Relaxed crystal structures

RbCu5S3 (Pmma), relaxed in r2SCAN:
{"group": "Pmma", "cell": {"a": 9.473, "b": 3.863, "c": 8.864}, "sites": [["Rb", "2e", 0.25, 0, 0.5635], ["Cu", "4i", 0.0802, 0, 0.1411], ["Cu", "4j", 0.1123, 0.5, 0.9217], ["Cu", "2f", 0.25, 0.5, 0.2295], ["S", "2e", 0.25, 0, 0.9561], ["S", "4j", 0.0259, 0.5, 0.2859]]}

Rb2Cu9S6 (C2), relaxed in r2SCAN:
{"group": "C2", "cell": {"a": 7.642, "b": 7.677, "c": 10.159, "beta": 90.73}, "sites": [["Rb", "4c", 0.2493, 0, -0.0008], ["S", "4c", 0.2462, 0.0163, 0.5002], ["S", "4c", 0.0045, 0.2547, 0.2049], ["S", "4c", 0.9957, 0.746, 0.2116], ["Cu", "2b", 0, 0.2161, 0.5], ["Cu", "4c", 0.2506, 0.3085, 0.3357], ["Cu", "4c", 0.9531, 0.4942, 0.3393], ["Cu", "4c", 0.5579, 0.4982, 0.317], ["Cu", "4c", 0.2548, 0.7052, 0.3217]]}

Rb2Cu9S6 (Pmm2), relaxed in r2SCAN:
{"group": "Pmm2", "cell": {"a": 8.357, "b": 3.896, "c": 9.569}, "sites": [["Rb", "1a", 0, 0, 0.03], ["Rb", "1c", 0.5, 0, 0.967], ["S", "1a", 0, 0, 0.4752], ["S", "1c", 0.5, 0, 0.4979], ["S", "2f", 0.2702, 0.5, 0.1948], ["S", "2f", 0.2594, 0.5, 0.7675], ["Cu", "2f", 0.1436, 0.5, 0.4012], ["Cu", "1d", 0.5, 0.5, 0.3564], ["Cu", "1b", 0, 0.5, 0.7191], ["Cu", "1d", 0.5, 0.5, 0.6373], ["Cu", "2e", 0.185, 0, 0.6535], ["Cu", "2e", 0.3192, 0, 0.3083]]}

Rb2Cu9S6 (Pm), no spin, relaxed in r2SCAN:
{"group": "Pm", "cell": {"a": 8.876, "b": 3.816, "c": 9.378, "beta": 92.65}, "sites": [["Rb", "1a", 0, 0, 0], ["Rb", "1a", 0.1415, 0, 0.46], ["Cu", "1a", 0.4282, 0, 0.1387], ["Cu", "1a", 0.4301, 0, 0.8049], ["Cu", "1a", 0.7109, 0, 0.2972], ["Cu", "1a", 0.7107, 0, 0.6637], ["Cu", "1b", 0.3392, 0.5, 0.9668], ["Cu", "1b", 0.4955, 0.5, 0.6123], ["Cu", "1b", 0.516, 0.5, 0.3288], ["Cu", "1b", 0.646, 0.5, 0.8614], ["Cu", "1b", 0.8171, 0.5, 0.4927], ["S", "1a", 0.5338, 0, 0.4747], ["S", "1a", 0.614, 0, 0.9878], ["S", "1b", 0.2858, 0.5, 0.7379], ["S", "1b", 0.2942, 0.5, 0.1938], ["S", "1b", 0.8462, 0.5, 0.2658], ["S", "1b", 0.8511, 0.5, 0.7227]]}

Rb2Cu9S6 (Pm), relaxed in r2SCAN:
{"group": "Pm", "cell": {"a": 8.853, "b": 3.818, "c": 9.387, "beta": 91.9}, "sites": [["Rb", "1a", 0, 0, 0], ["Rb", "1a", 0.1381, 0, 0.4679], ["Cu", "1a", 0.4269, 0, 0.1446], ["Cu", "1a", 0.4282, 0, 0.8101], ["Cu", "1a", 0.708, 0, 0.2996], ["Cu", "1a", 0.7079, 0, 0.6668], ["Cu", "1b", 0.3398, 0.5, 0.9738], ["Cu", "1b", 0.4926, 0.5, 0.6177], ["Cu", "1b", 0.5147, 0.5, 0.3337], ["Cu", "1b", 0.6443, 0.5, 0.8642], ["Cu", "1b", 0.8131, 0.5, 0.4939], ["S", "1a", 0.5304, 0, 0.4799], ["S", "1a", 0.6127, 0, 0.9908], ["S", "1b", 0.2825, 0.5, 0.7461], ["S", "1b", 0.2929, 0.5, 0.2009], ["S", "1b", 0.843, 0.5, 0.267], ["S", "1b", 0.8499, 0.5, 0.7228]]}

RbCu5S3 (P1), no spin, relaxed in r2SCAN:
{"group": "P1", "cell": {"a": 6.826, "b": 3.952, "c": 12.366, "alpha": 88.19, "beta": 83.55, "gamma": 90.32}, "sites": [["Rb", "1a", 0.5, 0, 0], ["Rb", "1a", -0.0216, 0.5041, -0.0082], ["S", "1a", 0.8626, 0.0287, 0.7927], ["S", "1a", 0.3617, 0.5156, 0.8086], ["S", "1a", 0.1148, -0.0113, 0.1765], ["S", "1a", 0.6134, 0.4847, 0.2087], ["S", "1a", 0.4392, 0.1092, 0.5318], ["S", "1a", 0.9125, 0.6415, 0.4789], ["Cu", "1a", 0.2033, 0.0224, 0.773], ["Cu", "1a", 0.6934, 0.5215, 0.7735], ["Cu", "1a", 0.9648, -0.1997, 0.6393], ["Cu", "1a", 0.3742, 0.6217, 0.6292], ["Cu", "1a", 0.7671, 1.1424, 0.4689], ["Cu", "1a", 0.2007, 0.4167, 0.4752], ["Cu", "1a", 0.1031, 0.9474, 0.3539], ["Cu", "1a", 0.482, 0.1944, 0.3532], ["Cu", "1a", 0.7806, -0.0185, 0.2322], ["Cu", "1a", 0.2622, 0.4806, 0.2295]]}

RbCu5S3 (Aem2), no spin, relaxed in r2SCAN:
{"group": "Aem2", "cell": {"a": 10.337, "b": 7.623, "c": 7.687}, "sites": [["Rb", "4c", 0.5, 0.25, 0], ["Cu", "4a", 0, 0, 0.2324], ["Cu", "4c", 0.1674, 0.25, 0.3419], ["Cu", "4c", 0.1862, 0.25, 0.7061], ["Cu", "8d", 0.1774, 0.0605, 0.9907], ["S", "4c", 0.0034, 0.25, 0.0385], ["S", "8d", 0.2944, 0.0096, 0.25]]}

Rb2Cu7Te2S4 (Cmm2), relaxed in r2SCAN:
{"group": "Cmm2", "cell": {"a": 7.839, "b": 7.75, "c": 10.135}, "sites": [["Rb", "4e", 0, 0.2492, 0], ["Te", "4e", 0, 0.2443, 0.4908], ["S", "4d", 0.2449, 0, 0.2013], ["S", "4d", 0.2515, 0, 0.7931], ["Cu", "2a", 0, 0, 0.6733], ["Cu", "2b", 0, 0.5, 0.6633], ["Cu", "2b", 0, 0.5, 0.2962], ["Cu", "4c", 0.25, 0.25, 0.6758], ["Cu", "4c", 0.25, 0.25, 0.3133]]}

Rb2Cu9S6 (Pmm2), relaxed in r2SCAN:
{"group": "Pmm2", "cell": {"a": 9.467, "b": 3.75, "c": 8.915}, "sites": [["Rb", "1a", 0, 0, 0.5635], ["Rb", "1c", 0.5, 0, 0.4559], ["Cu", "2e", 0.1686, 0, 0.1357], ["Cu", "2e", 0.3374, 0, 0.8357], ["Cu", "2f", 0.1368, 0.5, 0.8965], ["Cu", "2f", 0.3589, 0.5, 0.0632], ["Cu", "1b", 0, 0.5, 0.2371], ["S", "1a", 0, 0, 0.9532], ["S", "1c", 0.5, 0, 0.0227], ["S", "2f", 0.2274, 0.5, 0.2764], ["S", "2f", 0.2829, 0.5, 0.7036]]}

Rb2Cu9S6 (P-3m1), relaxed in r2SCAN:
{"group": "P-3m1", "cell": {"a": 5.212, "c": 18.005}, "sites": [["Rb", "2c", 0, 0, 0.1776], ["Cu", "3e", 0.5, 0, 0], ["Cu", "6i", 0.5001, 0.4999, 0.3523], ["S", "2d", "1/3", "2/3", 0.0863], ["S", "2d", "1/3", "2/3", 0.4367], ["S", "2d", "1/3", "2/3", 0.7345]]}

Rb2Cu9S6 (P2), relaxed in r2SCAN:
{"group": "P2", "cell": {"a": 10.178, "b": 3.849, "c": 8.54, "beta": 80.14}, "sites": [["Rb", "2e", 0.2093, 0, 0.0059], ["S", "2e", 0.2455, -0.0439, 0.397], ["S", "2e", 0.0365, 0.5107, 0.7691], ["S", "2e", 0.4237, 0.4849, 0.756], ["Cu", "2e", 0.0788, 0.0194, 0.6212], ["Cu", "2e", 0.1217, 0.4587, 0.3864], ["Cu", "2e", 0.2512, 0.5479, 0.62], ["Cu", "2e", 0.534, 0.9851, 0.6869], ["Cu", "1d", 0.5, 0.4846, 0.5]]}
